Relaxed crystal structures

K3CoO4 (Pnma), relaxed in r2SCAN+U:
{"group": "Pnma", "cell": {"a": 7.536, "b": 9.037, "c": 7.891}, "sites": [["K", "4c", 0.1705, 0.25, 0.0595], ["K", "8d", 0.0329, 0.5344, 0.2788], ["Co", "4c", 0.223, 0.25, 0.5107], ["O", "4c", 0.024, 0.25, 0.3991], ["O", "4c", 0.2236, 0.25, 0.7308], ["O", "8d", 0.1888, 0.5783, 0.9653]]}

K2Co2O5 (Cmce), relaxed in r2SCAN+U:
{"group": "Cmce", "cell": {"a": 5.772, "b": 16.3, "c": 7.14}, "sites": [["K", "8f", 0, 0.1727, 0.4358], ["Co", "8f", 0, 0.0981, 0.895], ["O", "4a", 0, 0, 0], ["O", "8e", 0.25, 0.3873, 0.25], ["O", "8f", 0, 0.1727, 0.0651]]}

K2Ge2O5 (Pbcn), no spin, relaxed in r2SCAN+U:
{"group": "Pbcn", "cell": {"a": 7.261, "b": 5.27, "c": 16.755}, "sites": [["K", "8d", 0.8921, 0.7452, 0.431], ["Ge", "8d", 0.1161, 0.212, 0.337], ["O", "4c", 0, 0.3028, 0.25], ["O", "8d", 0.1734, 0.8827, 0.3341], ["O", "8d", 0.9831, 0.2581, 0.4197]]}

K2CoO3 (Cmcm), relaxed in r2SCAN+U:
{"group": "Cmcm", "cell": {"a": 9.717, "b": 6.976, "c": 5.293}, "sites": [["K", "8g", 0.1607, 0.654, 0.25], ["Co", "4c", 0, 0.0765, 0.25], ["O", "4c", 0, 0.3314, 0.25], ["O", "8e", 0.1251, 0, 0]]}

K7Co8O16 (P4mm), relaxed in r2SCAN+U:
{"group": "P4mm", "cell": {"a": 7.523, "c": 8.059}, "sites": [["K", "1b", 0.5, 0.5, 0.842], ["K", "2c", 0.5, 0, 0.8332], ["K", "4d", 0.2427, 0.2427, 0.13], ["Co", "1a", 0, 0, 0.4106], ["Co", "1b", 0.5, 0.5, 0.3948], ["Co", "2c", 0.5, 0, 0.3973], ["Co", "4d", 0.2501, 0.2501, 0.5832], ["O", "1a", 0, 0, 0.1977], ["O", "1b", 0.5, 0.5, 0.1803], ["O", "2c", 0.5, 0, 0.1824], ["O", "4d", 0.2577, 0.2577, 0.796], ["O", "4e", 0.2533, 0, 0.4928], ["O", "4f", 0.25, 0.5, 0.4875]]}

K6Co4O11 (C2/m), relaxed in r2SCAN+U:
{"group": "C2/m", "cell": {"a": 11.356, "b": 5.654, "c": 13.533, "beta": 121.61}, "sites": [["K", "4i", 0.2943, 0, 0.1158], ["K", "4i", 0.9584, 0, 0.3472], ["K", "4i", 0.3134, 0, 0.4203], ["Co", "4i", 0.0131, 0, 0.1375], ["Co", "4i", 0.6302, 0, 0.314], ["O", "2a", 0, 0, 0], ["O", "4i", 0.8497, 0, 0.1163], ["O", "8j", 0.1125, 0.2439, 0.2271], ["O", "4i", 0.5003, 0, 0.3476], ["O", "4i", 0.7966, 0, 0.4381]]}

K14Co8O23 (C2/m), relaxed in r2SCAN+U:
{"group": "C2/m", "cell": {"a": 11.318, "b": 5.686, "c": 25.134, "beta": 106.3}, "sites": [["K", "4i", 0.2576, 0, 0.055], ["K", "4i", 0.8443, 0, 0.1657], ["K", "4i", 0.1758, 0, 0.1998], ["K", "4i", 0.8255, 0, 0.3129], ["K", "4i", 0.4965, 0, 0.277], ["K", "4i", 0.3971, 0, 0.4255], ["K", "4i", 0.1109, 0, 0.461], ["Co", "4i", 0.9682, 0, 0.0658], ["Co", "4i", 0.5273, 0, 0.1498], ["Co", "4i", 0.1451, 0, 0.3256], ["Co", "4i", 0.7002, 0, 0.4132], ["O", "2a", 0, 0, 0], ["O", "4i", 0.8112, 0, 0.0555], ["O", "8j", 0.0377, 0.2439, 0.1084], ["O", "4i", 0.386, 0, 0.1658], ["O", "4i", 0.653, 0, 0.2093], ["O", "4i", 0.2875, 0, 0.3106], ["O", "4i", 0.0173, 0, 0.2674], ["O", "8j", 0.1366, 0.2502, 0.3694], ["O", "4i", 0.8611, 0, 0.4278], ["O", "4i", 0.6459, 0, 0.4718]]}

K6Co4O11 (C2/m), relaxed in HSE06:
{"group": "C2/m", "cell": {"a": 11.511, "b": 5.686, "c": 13.555, "beta": 121.67}, "sites": [["K", "4i", 0.2933, 0, 0.1154], ["K", "4i", 0.9604, 0, 0.3482], ["K", "4i", 0.3124, 0, 0.4196], ["Co", "4i", 0.014, 0, 0.1375], ["Co", "4i", 0.6296, 0, 0.3122], ["O", "2a", 0, 0, 0], ["O", "4i", 0.8544, 0, 0.117], ["O", "8j", 0.1115, 0.2431, 0.2259], ["O", "4i", 0.5041, 0, 0.3473], ["O", "4i", 0.7937, 0, 0.434]]}

K2Co2O5 (C2/m), relaxed in r2SCAN+U:
{"group": "C2/m", "cell": {"a": 10.853, "b": 3.751, "c": 6.608, "beta": 98.95}, "sites": [["K", "4i", 0.4039, 0, 0.6681], ["Co", "4i", 0.1466, 0, 0.8996], ["O", "2a", 0, 0, 0], ["O", "4i", 0.1271, 0, 0.6361], ["O", "4i", 0.3184, 0, 0.0382]]}

K14Co8O23 (Cm), relaxed in r2SCAN+U:
{"group": "Cm", "cell": {"a": 11.265, "b": 5.71, "c": 25.1, "beta": 106.97}, "sites": [["K", "2a", 0.255, 0, 0.051], ["K", "2a", 0.4823, 0, -0.025], ["K", "2a", 0.8639, 0, 0.1567], ["K", "2a", 0.2028, 0, 0.8323], ["K", "2a", 0.1879, 0, 0.188], ["K", "2a", 0.8626, 0, 0.7926], ["K", "2a", 0.8463, 0, 0.3025], ["K", "2a", 0.2116, 0, 0.6798], ["K", "2a", 0.5176, 0, 0.2669], ["K", "2a", 0.5393, 0, 0.7132], ["K", "2a", 0.4227, 0, 0.4161], ["K", "2a", 0.6341, 0, 0.5664], ["K", "2a", 0.139, 0, 0.4519], ["K", "2a", 0.9193, 0, 0.5301], ["Co", "2a", 0.9662, 0, 0.051], ["Co", "2a", 0.0644, 0, 0.9259], ["Co", "2a", 0.5372, 0, 0.1368], ["Co", "2a", 0.517, 0, 0.8407], ["Co", "2a", 0.1672, 0, 0.3153], ["Co", "2a", 0.8904, 0, 0.6655], ["Co", "2a", 0.7256, 0, 0.4031], ["Co", "2a", 0.3318, 0, 0.5776], ["O", "2a", 0.0128, 0, -0.0116], ["O", "2a", 0.8107, 0, 0.0446], ["O", "2a", 0.2237, 0, 0.9444], ["O", "4b", 0.04, 0.2474, 0.0929], ["O", "4b", 1.0031, 0.2486, 0.8834], ["O", "2a", 0.3998, 0, 0.1564], ["O", "2a", 0.6527, 0, 0.8216], ["O", "2a", 0.6683, 0, 0.195], ["O", "2a", 0.3858, 0, 0.7822], ["O", "2a", 0.3084, 0, 0.2989], ["O", "2a", 0.7479, 0, 0.6804], ["O", "2a", 0.0366, 0, 0.2568], ["O", "2a", 1.0198, 0, 0.724], ["O", "4b", 0.161, 0.2503, 0.3589], ["O", "4b", 0.8969, 0.25, 0.6212], ["O", "2a", 0.8874, 0, 0.4174], ["O", "2a", 0.1697, 0, 0.5629], ["O", "2a", 0.6727, 0, 0.4617], ["O", "2a", 0.3835, 0, 0.5183]]}
